Relaxed point defects in PbO2 (Pnma)

Each is one defect in a periodic cell, named by the atoms that it adds and removes. Nearby atoms may have rearranged, and its site needn't be the most stable one. Unless it was free, the lattice is the bulk crystal's, which may come from another functional.

One interstitial Al atom (AlO48Pb24), relaxed in r2SCAN with the lattice free:
73
Lattice="-8.5241 0 -6.0345 8.0491 -0.0001 -5.3396 -0.0001 -10.681 0.0001" pbc="T T T"
O -1.226 -2.672 -10.868
Pb 0.615 -9.807 -10.554
Pb 0.615 -6.218 -10.554
O 1.132 -8.012 -9.489
Pb -3.174 -2.672 -9.484
Pb -3.264 -9.78 -9.446
Pb -3.264 -6.245 -9.446
O 0.914 -4.561 -9.223
O 0.914 -0.782 -9.223
O 2.813 -2.672 -8.984
O -3.63 -8.012 -8.091
O -3.632 -4.468 -8.078
O -3.632 -0.875 -8.078
O -1.527 -9.783 -7.953
O -1.527 -6.242 -7.953
O -1.525 -2.672 -7.983
Pb 2.443 -4.453 -7.589
Pb 2.443 -0.891 -7.589
Pb 2.718 -8.012 -7.282
Pb -1.607 -8.012 -6.675
Pb -1.638 -4.456 -6.688
Pb -1.638 -0.888 -6.688
O -5.677 -2.672 -6.626
O 0.709 -8.012 -6.376
O 0.558 -4.518 -6.352
O 0.558 -0.826 -6.352
Pb 6.594 -8.012 -6.284
Pb 6.67 -4.408 -6.292
O 2.598 -2.672 -6.266
Pb 6.67 -0.936 -6.292
O 2.765 -9.884 -6.16
O -5.559 -9.356 -6.219
O -5.559 -6.668 -6.219
O 2.765 -6.141 -6.16
O -1.137 -9.674 -5.159
O -1.137 -6.35 -5.159
O -1.151 -2.672 -5.203
O -3.241 -8.012 -5.128
O -3.146 -4.48 -5.136
O -3.146 -0.864 -5.136
Al -5.071 -8.012 -4.978
Pb -7.116 -2.672 -5.041
Pb 1.033 -9.811 -4.815
O 7.032 -9.773 -4.79
O 4.976 -8.012 -4.777
O 7.032 -6.252 -4.79
Pb 1.033 -6.214 -4.815
O 5.125 -4.409 -4.768
Pb 1.009 -2.672 -4.845
O 5.125 -0.935 -4.768
Pb -2.963 -2.672 -3.836
Pb -2.798 -9.852 -3.728
Pb -2.797 -6.172 -3.728
O -4.943 -9.438 -3.622
O 1.048 -8.012 -3.602
O -4.943 -6.587 -3.622
O 0.994 -4.42 -3.584
O 0.994 -0.924 -3.584
O 3.095 -2.672 -3.316
O 2.999 -9.819 -3.124
O 2.999 -6.206 -3.124
O -3.404 -4.417 -2.43
O -3.404 -0.927 -2.43
O -3.1 -8.012 -2.317
O -1.284 -2.672 -2.259
O -1.214 -9.901 -2.229
O -1.214 -6.124 -2.229
Pb 2.641 -4.38 -1.997
Pb 2.641 -0.963 -1.997
Pb 2.56 -8.012 -1.925
O 0.657 -8.012 -0.746
O 0.908 -4.615 -0.673
O 0.908 -0.728 -0.673
